Relaxed point defects in Ti2Ga2O7 (P2/m)

Each is one defect in a periodic cell, named by the atoms that it adds and removes. Nearby atoms may have rearranged, and its site needn't be the most stable one. Unless it was free, the lattice is the bulk crystal's, which may come from another functional.

One O vacancy (Ga24O83Ti24, charge +2), loosely relaxed in r2SCAN:
131
Lattice="0 8.9558 0 -0.1373 0 10.3735 15.378 0 0.1974" pbc="T T T"
Ti 0.049 2.986 0.012
Ti 0.047 5.962 0.012
O 3.784 2.977 0.133
O 3.784 5.978 0.133
O 3.69 0 0.19
O 1.3 1.447 0.279
O 1.255 4.478 0.347
O 1.299 7.511 0.278
Ti 15.255 8.952 0.262
O 9.217 1.494 0.362
O 9.268 4.477 0.394
O 9.217 7.461 0.362
Ga 5.672 0 0.886
Ga 5.689 2.976 0.916
Ga 5.688 5.979 0.916
Ga 2.99 4.478 1.219
Ga 2.963 1.503 1.309
Ga 2.962 7.453 1.308
O 7.377 -0.001 1.852
O 7.385 2.982 1.852
O 7.385 5.973 1.852
Ga 11.602 -0.001 1.959
O 4.907 1.487 2.042
Ga 11.606 2.981 1.964
O 4.908 4.478 2.044
Ga 11.606 5.973 1.964
O 4.907 7.469 2.042
O 14.788 0.001 2.098
O 14.81 2.975 2.08
O 14.809 5.983 2.081
Ti 8.59 1.489 2.153
Ti 8.602 4.478 2.153
Ti 8.59 7.469 2.153
O 2.529 0 2.435
O 2.542 3.002 2.392
O 2.541 5.954 2.391
O 9.851 0 2.544
O 12.475 1.49 2.542
O 12.481 4.477 2.523
O 12.474 7.465 2.542
O 9.854 2.977 2.553
O 9.854 5.978 2.552
Ti 14.328 1.498 3.334
Ti 14.346 4.469 3.272
Ti 14.328 7.442 3.333
O 0.742 1.502 3.877
Ga 4.932 1.492 3.911
O 0.745 4.478 3.862
Ga 4.93 4.478 3.905
O 0.742 7.454 3.877
Ga 4.932 7.463 3.911
O 8.062 1.491 4.139
O 8.071 4.478 4.129
O 8.065 7.464 4.14
Ti 1.963 -0.001 4.201
Ti 1.964 2.992 4.179
Ti 1.964 5.963 4.179
O 13.831 2.992 4.425
O 13.831 5.962 4.426
O 13.835 8.955 4.439
O 5.775 0 4.529
O 5.78 2.986 4.525
O 5.781 5.969 4.524
O 3.207 1.501 4.565
O 3.208 4.479 4.561
O 3.207 7.455 4.564
Ti 7.609 0.003 5.287
Ti 7.615 2.991 5.269
Ti 7.615 5.971 5.269
O 12.042 1.491 5.995
O 12.04 4.477 6
O 12.042 7.462 5.995
O 1.398 -0.001 6.107
O 9.444 -0.001 6.055
O 1.445 3.004 6.122
O 9.443 2.983 6.058
O 1.444 5.951 6.122
O 9.443 5.971 6.058
Ti 13.297 2.999 6.387
Ti 13.298 5.954 6.387
Ti 13.269 8.954 6.377
O 7.101 1.471 6.49
O 7.142 4.477 6.451
O 7.1 7.482 6.489
Ga 10.32 1.491 6.641
Ga 10.32 7.463 6.641
O 14.499 1.49 6.698
Ga 10.314 4.477 6.655
O 14.509 4.477 6.702
O 14.499 7.464 6.699
Ti 0.93 1.546 7.159
Ti 0.931 7.412 7.159
Ti 0.938 4.479 7.365
O 5.396 2.955 7.991
O 5.396 5.998 7.99
O 2.738 7.494 8.05
O 2.736 1.461 8.051
O 2.821 4.478 8.062
O 12.715 -0.001 8.177
O 12.715 2.979 8.175
O 12.715 5.975 8.175
Ti 6.506 4.477 8.332
Ti 6.845 1.643 8.433
Ti 6.845 7.312 8.432
O 10.349 1.487 8.51
O 0.468 2.99 8.457
O 10.38 4.477 8.519
O 0.468 5.964 8.457
O 10.348 7.467 8.51
O 0.571 8.955 8.502
Ga 3.636 2.921 8.636
Ga 3.637 6.034 8.636
O 7.794 -0.001 8.666
O 7.911 3.046 8.694
O 7.911 5.909 8.694
Ga 2.392 0 9.146
Ga 12.304 1.488 9.328
Ga 12.35 4.477 9.334
Ga 12.304 7.465 9.327
Ga 9.579 0 9.634
Ga 9.637 2.995 9.657
Ga 9.637 5.959 9.657
O 5.96 1.461 10.089
O 5.998 4.478 10.143
O 5.96 7.495 10.088
O 14.035 1.496 10.21
O 14.074 4.477 10.201
O 14.034 7.459 10.21
O 11.494 0 10.449
O 11.51 2.981 10.452
O 11.51 5.974 10.452

One Ga vacancy (Ga23O84Ti24, charge -3), loosely relaxed in r2SCAN:
131
Lattice="0 8.9558 0 -0.1373 0 10.3735 15.378 0 0.1974" pbc="T T T"
O 3.761 2.993 0.138
O 3.762 5.965 0.138
O 3.751 0.001 0.268
O 1.189 1.5 0.379
O 9.25 1.499 0.396
O 1.201 4.479 0.385
O 9.264 4.479 0.403
O 1.189 7.457 0.379
O 9.251 7.458 0.396
Ga 5.576 0.001 0.883
Ga 5.676 2.984 0.945
Ga 5.675 5.973 0.946
Ga 2.95 1.457 1.207
Ga 2.934 4.479 1.235
Ga 2.95 7.502 1.206
O 7.363 0.001 1.857
Ga 11.576 0.001 1.934
O 7.389 2.997 1.884
Ga 11.586 2.983 1.932
O 7.389 5.96 1.884
Ga 11.586 5.975 1.932
O 14.752 0.002 2.096
O 4.923 1.527 2.107
O 14.742 2.985 2.092
O 4.898 4.479 2.073
O 14.742 5.974 2.092
O 4.923 7.431 2.107
Ti 8.56 1.485 2.158
Ti 8.613 4.478 2.181
Ti 8.561 7.471 2.158
O 2.543 2.97 2.394
O 2.544 5.988 2.393
O 2.498 0.001 2.457
O 12.438 1.49 2.534
O 12.438 4.479 2.526
O 12.438 7.468 2.534
O 9.843 0.001 2.562
O 9.858 2.981 2.572
O 9.858 5.977 2.572
Ti 14.325 1.488 3.279
Ti 14.317 4.476 3.28
Ti 14.324 7.465 3.281
O 0.738 4.479 3.83
O 0.727 1.505 3.865
Ga 4.921 1.498 3.95
Ga 4.925 4.479 3.925
O 0.727 7.453 3.865
Ga 4.921 7.461 3.95
O 8.071 1.491 4.106
O 8.09 4.479 4.116
O 8.071 7.468 4.106
Ti 1.943 0.001 4.222
Ti 1.942 2.983 4.189
Ti 1.942 5.974 4.188
O 13.821 0.001 4.431
O 13.816 2.992 4.427
O 13.816 5.966 4.427
O 5.766 0.001 4.571
O 3.194 1.504 4.596
O 5.774 2.994 4.561
O 3.2 4.48 4.561
O 5.773 5.964 4.561
O 3.194 7.456 4.596
Ti 7.628 0 5.295
Ti 7.631 2.987 5.3
Ti 7.631 5.969 5.301
O 9.477 0.001 6.031
O 12.047 1.492 5.984
O 9.483 2.986 6.032
O 12.047 4.478 5.98
O 9.483 5.971 6.032
O 12.047 7.464 5.984
O 1.382 0.001 6.112
O 1.403 3.017 6.103
O 1.404 5.941 6.103
Ti 13.372 0.001 6.394
O 7.193 1.504 6.431
Ti 13.325 2.97 6.377
O 7.174 4.479 6.436
Ti 13.325 5.986 6.377
O 7.194 7.454 6.43
Ga 10.346 1.491 6.644
Ga 10.35 4.479 6.644
Ga 10.346 7.467 6.644
O 14.488 1.506 6.695
O 14.497 4.478 6.708
O 14.488 7.451 6.695
Ti 1.101 1.482 7.344
Ti 0.965 4.482 7.277
Ti 1.099 7.479 7.344
O 5.495 0 7.963
O 2.73 1.529 7.994
O 5.386 2.991 8.009
O 5.385 5.967 8.009
O 2.727 7.43 7.996
O 2.796 4.479 8.075
O 12.693 0.001 8.173
O 12.686 2.987 8.171
O 12.686 5.971 8.171
Ti 6.548 1.433 8.392
Ti 6.686 4.476 8.434
Ti 6.549 7.519 8.393
O 0.427 0.001 8.479
O 10.347 1.494 8.507
O 0.448 3.006 8.482
O 10.354 4.479 8.506
O 0.447 5.95 8.481
O 10.347 7.464 8.507
Ga 3.653 2.923 8.633
Ga 3.652 6.036 8.633
O 7.872 0.001 8.698
O 7.87 3.01 8.683
O 7.869 5.949 8.683
Ga 12.298 1.492 9.32
Ga 12.298 4.478 9.321
Ga 12.299 7.466 9.32
Ga 9.529 0.001 9.618
Ga 9.533 2.988 9.613
Ga 9.533 5.97 9.612
O 6.017 1.505 10.2
O 14.005 1.495 10.208
O 6.011 4.479 10.204
O 14.001 4.478 10.213
O 6.017 7.452 10.201
O 14.005 7.462 10.208
Ti -0.117 0.002 10.325
O 11.469 0.001 10.437
O 11.474 2.984 10.437
O 11.475 5.974 10.437
Ti 15.237 2.985 10.532
Ti 15.237 5.973 10.534

One Ga vacancy (Ga23O84Ti24, charge -2, atomic moments summing to 0.9 μB), loosely relaxed in r2SCAN:
131
Lattice="0 8.9558 0 -0.1373 0 10.3735 15.378 0 0.1974" pbc="T T T"
O 3.753 2.99 0.133
O 3.753 5.967 0.134
O 3.747 8.955 0.281
O 1.189 1.498 0.376
O 9.253 1.499 0.397
O 1.199 4.479 0.384
O 9.264 4.479 0.405
O 1.189 7.461 0.376
O 9.253 7.458 0.397
Ga 5.629 0.001 0.886
Ga 5.683 2.986 0.938
Ga 5.682 5.971 0.938
Ga 2.935 1.487 1.214
Ga 2.935 4.478 1.227
Ga 2.935 7.471 1.215
O 7.373 0.001 1.863
Ga 11.574 0.001 1.937
O 7.386 2.994 1.883
Ga 11.583 2.984 1.933
O 7.385 5.963 1.882
Ga 11.584 5.974 1.933
O 14.751 0.002 2.1
O 4.903 1.515 2.081
O 14.744 2.983 2.094
O 4.888 4.479 2.064
O 14.743 5.976 2.094
O 4.904 7.444 2.082
Ti 8.57 1.489 2.161
Ti 8.61 4.478 2.182
Ti 8.57 7.467 2.161
O 2.499 0.003 2.425
O 2.536 2.982 2.397
O 2.535 5.976 2.396
O 12.442 1.491 2.537
O 12.443 4.479 2.53
O 12.442 7.467 2.537
O 9.845 0.001 2.566
O 9.858 2.984 2.574
O 9.859 5.975 2.574
Ti 14.314 1.489 3.285
Ti 14.311 4.476 3.284
Ti 14.314 7.464 3.286
O 0.736 4.481 3.838
O 0.733 1.501 3.856
Ga 4.928 1.495 3.931
Ga 4.929 4.479 3.919
O 0.732 7.458 3.858
Ga 4.929 7.463 3.931
O 8.07 1.491 4.104
O 8.084 4.479 4.113
O 8.069 7.467 4.104
Ti 1.944 2.985 4.189
Ti 1.945 5.971 4.186
Ti 1.949 8.955 4.216
O 13.827 0.002 4.438
O 13.824 2.993 4.437
O 13.824 5.966 4.437
O 5.771 2.99 4.548
O 5.771 5.968 4.549
O 5.767 0.001 4.556
O 3.195 1.5 4.576
O 3.198 4.479 4.558
O 3.195 7.459 4.575
Ti 7.632 -0.001 5.289
Ti 7.631 2.986 5.298
Ti 7.631 5.969 5.298
O 9.478 0.001 6.029
O 12.051 1.495 5.995
O 9.482 2.987 6.031
O 12.054 4.478 5.994
O 9.482 5.97 6.031
O 12.05 7.461 5.996
O 1.392 0.001 6.11
O 1.411 3.009 6.111
O 1.415 5.951 6.113
Ti 13.365 0.002 6.403
O 7.191 1.503 6.428
Ti 13.318 2.968 6.385
O 7.168 4.479 6.433
Ti 13.317 5.989 6.384
O 7.191 7.454 6.428
Ga 10.339 1.491 6.647
Ga 10.345 4.478 6.647
Ga 10.338 7.466 6.647
O 14.495 1.503 6.706
O 14.51 4.479 6.72
O 14.495 7.455 6.706
Ti 1.089 1.485 7.341
Ti 0.958 4.481 7.285
Ti 1.082 7.477 7.343
O 5.489 0 7.965
O 2.728 1.517 8.006
O 5.385 2.988 8.003
O 5.384 5.97 8.003
O 2.727 7.442 8.008
O 2.792 4.479 8.07
O 12.696 0.001 8.178
O 12.695 2.986 8.177
O 12.696 5.971 8.177
Ti 6.552 1.433 8.38
Ti 6.691 4.477 8.427
Ti 6.553 7.521 8.381
O 0.445 0.001 8.486
O 10.35 1.495 8.51
O 0.458 3.002 8.488
O 10.359 4.479 8.509
O 0.457 5.955 8.487
O 10.35 7.462 8.51
Ga 3.658 2.926 8.627
Ga 3.657 6.032 8.629
O 7.871 0.001 8.698
O 7.867 3.01 8.683
O 7.866 5.949 8.684
Ga 12.29 1.491 9.326
Ga 12.292 4.478 9.326
Ga 12.291 7.467 9.326
Ga 9.527 0.001 9.622
Ga 9.53 2.988 9.616
Ga 9.53 5.969 9.616
O 6.008 1.505 10.193
O 14.008 1.493 10.206
O 6 4.479 10.195
O 14.005 4.478 10.212
O 6.006 7.452 10.193
O 14.009 7.464 10.207
Ti -0.132 0.002 10.347
O 11.474 0.001 10.441
O 11.48 2.984 10.439
O 11.481 5.973 10.439
Ti 15.233 2.989 10.541
Ti 15.233 5.971 10.543

One Ti vacancy (Ga24O84Ti23, charge -4), loosely relaxed in r2SCAN:
131
Lattice="0 8.9558 0 -0.1373 0 10.3735 15.378 0 0.1974" pbc="T T T"
O 3.777 2.996 0.136
O 3.78 5.97 0.142
O 3.774 8.943 0.135
O 1.22 1.492 0.383
O 9.219 1.493 0.377
O 1.204 4.498 0.447
O 9.217 4.476 0.379
O 1.202 7.44 0.445
O 9.218 7.465 0.378
Ga 5.665 2.986 0.937
Ga 5.676 5.97 0.945
Ga 5.664 8.954 0.938
Ga 2.917 1.492 1.277
Ga 2.914 4.477 1.297
Ga 2.912 7.463 1.294
O 7.396 0.001 1.875
Ga 11.623 -0.001 1.931
O 7.397 2.984 1.876
Ga 11.623 2.988 1.934
O 7.402 5.971 1.882
Ga 11.632 5.97 1.932
O 14.734 0.011 2.118
O 4.947 1.492 2.062
O 14.736 2.974 2.119
O 4.96 4.478 2.061
O 14.716 5.97 2.109
O 4.958 7.463 2.059
Ti 8.601 1.492 2.156
Ti 8.608 4.478 2.16
Ti 8.61 7.464 2.159
O 2.632 0.001 2.439
O 2.634 2.983 2.44
O 9.867 0.001 2.545
O 9.866 2.985 2.546
O 2.658 5.97 2.453
O 9.871 5.971 2.544
O 12.435 1.493 2.559
O 12.438 4.477 2.556
O 12.437 7.465 2.554
Ti 14.358 1.491 3.287
Ti 14.384 4.475 3.272
Ti 14.384 7.464 3.269
O 0.76 1.492 3.845
O 0.775 4.502 3.778
O 0.775 7.438 3.777
Ga 4.89 1.491 3.912
Ga 4.912 4.48 3.909
Ga 4.913 7.462 3.907
O 8.098 1.493 4.12
O 8.099 4.476 4.121
O 8.098 7.466 4.12
Ti 1.941 0.006 4.313
Ti 1.941 2.975 4.313
Ti 1.961 5.969 4.311
O 5.788 0.004 4.505
O 5.788 2.981 4.505
O 13.834 2.999 4.453
O 5.801 5.971 4.502
O 13.834 5.97 4.455
O 13.834 8.941 4.452
O 3.219 1.492 4.638
O 3.244 4.492 4.619
O 3.244 7.449 4.618
Ti 7.614 0 5.279
Ti 7.615 2.986 5.28
Ti 7.62 5.971 5.286
O 12.006 1.491 5.955
O 1.413 3.168 6.016
O 12.006 4.491 5.951
O 12.006 7.448 5.952
O 1.414 8.773 6.017
O 9.436 0.001 6.059
O 9.438 2.986 6.061
O 1.393 5.971 6.106
O 9.438 5.972 6.064
Ti 13.258 5.971 6.311
Ti 13.366 0.043 6.362
O 7.132 1.493 6.431
Ti 13.365 2.942 6.363
O 7.136 4.479 6.431
O 7.136 7.463 6.43
Ga 10.335 1.492 6.642
Ga 10.337 4.477 6.647
Ga 10.335 7.468 6.647
O 14.413 1.492 6.67
O 14.454 4.497 6.729
O 14.455 7.442 6.727
Ti 0.896 4.374 7.281
Ti 0.898 7.563 7.277
O 2.857 1.493 7.955
O 5.39 3 8.035
O 2.799 4.482 8.026
O 5.374 5.97 8.029
O 2.8 7.456 8.028
O 5.389 8.94 8.035
O 12.647 2.989 8.164
O 12.631 5.97 8.157
O 12.649 8.952 8.165
Ti 6.606 1.492 8.397
Ti 6.625 4.474 8.408
Ti 6.624 7.467 8.408
O 10.314 1.493 8.504
O 10.308 4.475 8.506
O 0.474 5.969 8.507
O 10.309 7.466 8.506
Ga 3.577 0.035 8.614
Ga 3.579 2.95 8.615
O 0.429 3.161 8.575
Ga 3.61 5.968 8.644
O 0.426 8.775 8.573
O 7.85 0.002 8.674
O 7.85 2.983 8.675
O 7.854 5.971 8.673
Ga 12.323 1.492 9.309
Ga 12.32 4.482 9.312
Ga 12.323 7.459 9.311
Ga 9.549 0.001 9.61
Ga 9.552 2.985 9.611
Ga 9.551 5.97 9.613
O 6.026 1.492 10.187
O 14.006 1.493 10.212
O 6.039 4.482 10.193
O 6.038 7.46 10.192
Ti -0.108 0.003 10.279
Ti -0.11 2.991 10.283
O 13.974 4.495 10.255
Ti -0.12 5.973 10.293
O 13.976 7.442 10.255
O 11.456 0.003 10.436
O 11.454 2.982 10.439
O 11.444 5.971 10.438

One Ti vacancy (Ga24O84Ti23, charge -3, atomic moments summing to 0.8 μB), relaxed in r2SCAN:
131
Lattice="0 8.9558 0 -0.1373 0 10.3735 15.378 0 0.1974" pbc="T T T"
O 3.769 2.994 0.126
O 3.772 5.97 0.136
O 3.767 8.945 0.127
O 1.216 1.492 0.383
O 9.22 1.493 0.38
O 1.203 4.499 0.441
O 9.22 4.477 0.383
O 1.201 7.44 0.441
O 9.22 7.464 0.382
Ga 5.668 2.986 0.932
Ga 5.68 5.971 0.94
Ga 5.668 8.954 0.932
Ga 2.923 1.492 1.263
Ga 2.922 4.476 1.277
Ga 2.92 7.465 1.277
O 7.389 0.001 1.877
Ga 11.611 0 1.939
O 7.389 2.985 1.878
Ga 11.61 2.986 1.943
O 7.395 5.971 1.883
Ga 11.617 5.969 1.938
O 14.732 0.009 2.119
O 4.93 1.492 2.056
O 14.733 2.976 2.12
O 4.942 4.479 2.055
O 14.715 5.97 2.105
O 4.941 7.462 2.055
Ti 8.595 1.493 2.159
Ti 8.602 4.477 2.163
Ti 8.603 7.464 2.162
O 2.618 -0.001 2.427
O 2.62 2.986 2.427
O 2.635 5.97 2.441
O 9.864 5.971 2.55
O 9.861 0.001 2.55
O 12.437 1.492 2.567
O 9.859 2.984 2.552
O 12.438 4.477 2.561
O 12.438 7.464 2.557
Ti 14.35 1.493 3.291
Ti 14.37 4.473 3.268
Ti 14.369 7.469 3.265
O 0.759 1.492 3.836
O 0.773 4.504 3.776
O 0.772 7.438 3.777
Ga 4.904 1.49 3.909
Ga 4.926 4.478 3.906
Ga 4.926 7.461 3.905
O 8.094 1.493 4.121
O 8.094 4.476 4.121
O 8.094 7.466 4.121
Ti 1.95 0.009 4.291
Ti 1.948 2.974 4.294
Ti 1.974 5.968 4.31
O 5.786 0.003 4.51
O 5.786 2.979 4.509
O 13.841 3.004 4.459
O 5.799 5.97 4.506
O 13.844 5.971 4.464
O 13.841 8.937 4.46
O 3.217 1.492 4.621
O 3.243 4.492 4.602
O 3.243 7.448 4.601
Ti 7.618 0 5.281
Ti 7.619 2.986 5.281
Ti 7.622 5.97 5.288
O 12.015 1.492 5.97
O 1.409 3.17 6.003
O 12.015 4.492 5.968
O 12.014 7.447 5.97
O 1.409 8.77 6.003
O 9.443 0.001 6.058
O 9.445 2.985 6.06
O 1.394 5.971 6.101
O 9.444 5.972 6.062
Ti 13.249 5.97 6.321
Ti 13.367 0.049 6.377
O 7.137 1.493 6.433
Ti 13.366 2.938 6.379
O 7.141 4.478 6.433
O 7.141 7.463 6.432
Ga 10.332 1.491 6.648
O 14.424 1.493 6.674
Ga 10.331 4.477 6.65
O 14.466 4.499 6.74
O 14.467 7.44 6.738
Ga 10.33 7.468 6.652
Ti 0.9 4.372 7.284
Ti 0.902 7.566 7.283
O 2.836 1.491 7.956
O 5.389 2.998 8.026
O 2.797 4.482 8.018
O 5.375 5.97 8.023
O 2.797 7.456 8.02
O 5.388 8.942 8.026
O 12.66 2.989 8.174
O 12.647 5.97 8.167
O 12.663 8.951 8.173
Ti 6.61 1.493 8.394
Ti 6.628 4.474 8.405
Ti 6.627 7.468 8.404
O 10.326 1.492 8.51
O 10.319 4.475 8.511
O 0.481 5.969 8.507
O 10.319 7.466 8.512
Ga 3.587 0.034 8.606
Ga 3.588 2.948 8.604
O 0.44 3.154 8.576
Ga 3.619 5.967 8.638
O 0.432 8.784 8.574
O 7.85 0.002 8.675
O 7.851 2.984 8.676
O 7.853 5.971 8.674
Ga 12.317 1.491 9.319
Ga 12.309 4.479 9.322
Ga 12.313 7.462 9.321
Ga 9.545 0.001 9.617
Ga 9.548 2.985 9.618
Ga 9.547 5.97 9.619
O 6.019 1.492 10.184
O 14.009 1.493 10.215
O 6.031 4.481 10.189
O 6.031 7.46 10.188
Ti -0.108 0.006 10.286
Ti -0.112 2.988 10.287
O 13.979 4.493 10.252
Ti -0.113 5.974 10.293
O 13.981 7.445 10.252
O 11.461 0.003 10.443
O 11.461 2.981 10.446
O 11.452 5.971 10.442

One interstitial O atom (Ga24O85Ti24, charge -2), loosely relaxed in r2SCAN:
133
Lattice="0 8.9558 0 -0.1373 0 10.3735 15.378 0 0.1974" pbc="T T T"
O 3.742 2.985 0.147
Ti 0.014 5.967 0.061
O 3.741 5.97 0.136
O 3.74 8.954 0.147
Ti 15.353 0.001 0.242
O 11.624 3.042 0.185
Ti 15.354 2.98 0.24
O 11.623 8.901 0.187
O 9.085 4.485 0.253
O 9.086 7.456 0.253
O 1.214 1.493 0.393
O 1.232 4.492 0.372
O 1.231 7.449 0.371
O 9.262 1.494 0.5
Ga 5.611 5.969 0.915
Ga 5.708 0.015 0.967
Ga 5.705 2.967 0.967
Ga 2.933 1.491 1.259
Ga 2.932 4.47 1.265
Ga 2.931 7.471 1.265
O 7.359 0.048 1.919
O 7.358 2.937 1.919
O 7.243 5.969 1.865
Ti 8.46 4.471 2.028
Ga 11.513 5.968 2.007
Ti 8.462 7.466 2.027
Ga 11.611 0.073 2.134
O 4.862 1.491 2.066
Ga 11.614 2.911 2.13
O 14.878 3.062 2.139
O 4.862 4.47 2.071
O 14.769 5.972 2.137
O 4.862 7.47 2.071
O 14.881 8.88 2.141
O 12.848 1.491 2.154
Ti 8.863 1.491 2.319
O 2.53 0.001 2.428
O 2.531 2.984 2.428
O 9.792 3.252 2.414
O 2.53 5.97 2.424
O 9.792 8.687 2.416
O 9.749 5.97 2.47
O 12.437 4.489 2.626
O 12.436 7.45 2.626
Ti 14.355 1.48 3.296
Ti 14.304 4.464 3.344
Ti 14.304 7.453 3.341
O 10.845 1.493 3.446
O 0.775 1.492 3.898
Ga 4.924 1.491 3.918
O 0.745 4.483 3.932
Ga 4.932 4.486 3.93
O 0.745 7.457 3.933
Ga 4.932 7.452 3.929
O 8.009 4.497 4.101
O 8.008 7.441 4.101
O 8.194 1.493 4.183
Ti 1.962 2.987 4.231
Ti 1.945 5.969 4.228
Ti 1.96 8.952 4.232
O 13.803 0.032 4.435
O 13.804 2.95 4.436
O 5.779 0.002 4.522
O 5.779 2.98 4.523
O 13.844 5.969 4.497
O 3.218 1.492 4.61
O 3.213 4.476 4.599
O 5.756 5.969 4.593
O 3.212 7.465 4.598
Ga 10.403 1.49 5.21
Ti 7.699 5.968 5.192
Ti 7.595 3.012 5.336
Ti 7.595 8.925 5.334
O 9.511 0.006 5.875
O 9.51 2.974 5.877
O 12.072 1.491 6.025
O 12.051 4.465 6.03
O 12.051 7.473 6.031
O 9.501 5.968 6.053
O 1.425 0.005 6.16
O 1.425 2.979 6.16
O 1.436 5.97 6.167
O 7.107 1.491 6.432
Ti 13.276 5.969 6.437
Ti 13.272 0.011 6.471
Ti 13.271 2.97 6.471
O 7.207 4.449 6.469
O 7.209 7.49 6.469
O 14.508 1.492 6.75
Ga 10.308 4.413 6.662
O 14.503 4.472 6.73
Ga 10.309 7.524 6.664
O 14.503 7.466 6.729
Ti 0.927 1.503 7.321
Ti 0.91 4.489 7.311
Ti 0.911 7.473 7.313
O 5.365 2.996 7.984
O 5.373 5.971 8.002
O 5.365 8.944 7.983
O 2.785 1.493 8.069
O 2.779 4.477 8.057
O 2.779 7.466 8.057
O 12.733 2.994 8.239
O 12.71 5.972 8.226
O 12.733 8.947 8.239
Ti 6.646 1.492 8.397
Ti 6.648 4.469 8.405
Ti 6.647 7.471 8.404
O 0.483 2.99 8.499
O 10.364 4.477 8.508
O 0.463 5.97 8.491
O 10.363 7.465 8.51
O 0.484 8.949 8.499
Ga 3.646 5.971 8.629
O 7.833 5.971 8.625
O 7.836 0.023 8.689
O 10.382 1.493 8.664
Ga 3.653 2.989 8.652
O 7.835 2.963 8.688
Ga 3.654 8.953 8.652
Ga 12.192 1.492 9.399
Ga 12.282 4.474 9.415
Ga 12.281 7.47 9.419
Ga 9.584 0.046 9.64
Ga 9.586 2.942 9.639
Ga 9.535 5.97 9.586
O 5.945 1.491 10.158
O 14.036 1.492 10.202
O 5.958 4.465 10.173
O 14.026 4.483 10.245
O 5.959 7.474 10.173
O 14.027 7.458 10.247
O 11.447 5.971 10.489

One interstitial O atom (Ga24O85Ti24, charge -1, atomic moments summing to 0.9 μB), loosely relaxed in r2SCAN:
133
Lattice="0 8.9558 0 -0.1373 0 10.3735 15.378 0 0.1974" pbc="T T T"
O 3.726 2.987 0.144
Ti 0 5.956 0.065
O 3.735 5.972 0.14
O 3.726 8.954 0.144
O 11.598 3.037 0.174
Ti 15.349 2.967 0.244
O 11.595 8.905 0.17
Ti 15.35 8.942 0.246
O 9.134 4.477 0.304
O 9.135 7.464 0.305
O 1.202 1.495 0.393
O 9.141 1.49 0.416
O 1.216 4.49 0.384
O 1.216 7.456 0.382
Ga 5.64 0.001 0.93
Ga 5.635 2.984 0.924
Ga 5.635 5.971 0.92
Ga 2.91 1.492 1.269
Ga 2.921 4.479 1.27
Ga 2.919 7.464 1.27
O 7.297 5.971 1.85
O 7.295 0.016 1.896
O 7.291 2.969 1.893
Ga 11.576 5.97 1.991
Ga 11.57 0.052 2.085
O 4.849 1.493 2.051
Ti 8.505 1.496 2.139
Ga 11.568 2.934 2.092
O 4.857 4.481 2.061
Ti 8.528 4.49 2.075
O 14.751 5.974 2.143
O 4.857 7.46 2.062
Ti 8.536 7.459 2.074
O 12.821 1.488 2.16
O 14.864 3.043 2.151
O 14.871 8.901 2.155
O 2.532 2.987 2.437
O 9.74 3.085 2.442
O 2.52 5.971 2.433
O 2.532 8.955 2.438
O 9.799 5.971 2.49
O 9.752 8.855 2.452
O 12.424 4.471 2.627
O 12.424 7.471 2.627
Ti 14.418 1.472 3.358
Ti 14.311 4.448 3.358
Ti 14.311 7.453 3.351
O 11.196 1.517 3.538
O 0.786 1.493 3.914
Ga 4.924 1.49 3.907
O 0.75 4.48 3.936
Ga 4.947 4.482 3.919
O 0.749 7.46 3.937
Ga 4.944 7.452 3.92
O 8.042 4.501 4.09
O 8.04 7.436 4.089
O 8.286 1.492 4.159
Ti 1.986 3 4.249
Ti 1.943 5.97 4.237
Ti 1.983 8.937 4.251
O 5.807 0.006 4.491
O 13.815 0.033 4.453
O 13.816 2.949 4.454
O 5.808 2.973 4.491
O 13.837 5.969 4.494
O 3.229 1.492 4.617
O 3.228 4.478 4.603
O 5.775 5.968 4.573
O 3.227 7.463 4.605
Ga 10.413 1.49 5.225
Ti 7.702 5.968 5.202
Ti 7.623 3 5.316
Ti 7.623 8.932 5.31
O 9.531 2.983 5.878
O 9.533 8.95 5.871
O 12.058 4.463 6.036
O 12.057 7.475 6.036
O 12.076 1.49 6.089
O 9.5 5.966 6.053
O 1.429 0.004 6.167
O 1.43 2.982 6.167
O 1.436 5.97 6.171
O 7.126 1.49 6.411
O 7.22 4.445 6.448
Ti 13.291 5.97 6.442
O 7.224 7.493 6.45
Ti 13.273 0.009 6.479
Ti 13.273 2.973 6.481
Ga 10.322 4.421 6.668
O 14.51 4.478 6.737
Ga 10.32 7.512 6.667
O 14.51 7.461 6.737
O 14.512 1.492 6.755
Ti 0.919 1.504 7.321
Ti 0.909 4.492 7.319
Ti 0.908 7.471 7.321
O 5.363 2.991 7.977
O 5.37 5.971 7.978
O 5.363 8.948 7.978
O 2.78 1.493 8.068
O 2.777 4.479 8.064
O 2.777 7.463 8.063
O 12.707 5.972 8.226
O 12.736 3 8.253
O 12.736 8.942 8.251
Ti 6.645 1.492 8.392
Ti 6.633 4.471 8.391
Ti 6.631 7.469 8.391
O 0.472 2.988 8.508
O 10.351 4.479 8.517
O 0.461 5.97 8.501
O 10.349 7.462 8.515
O 0.472 8.953 8.508
Ga 3.648 2.988 8.643
Ga 3.648 5.971 8.636
O 7.825 5.97 8.65
Ga 3.646 8.955 8.644
O 7.831 0.011 8.673
O 10.386 1.495 8.651
O 7.831 2.975 8.675
Ga 12.186 1.492 9.383
Ga 12.285 4.478 9.413
Ga 12.282 7.466 9.413
Ga 9.577 0.042 9.604
Ga 9.578 2.943 9.61
Ga 9.525 5.97 9.591
O 5.942 1.492 10.153
O 5.951 4.473 10.156
O 5.953 7.468 10.158
O 13.997 1.493 10.25
O 14.017 4.485 10.263
O 14.015 7.461 10.264
O 11.451 5.972 10.485
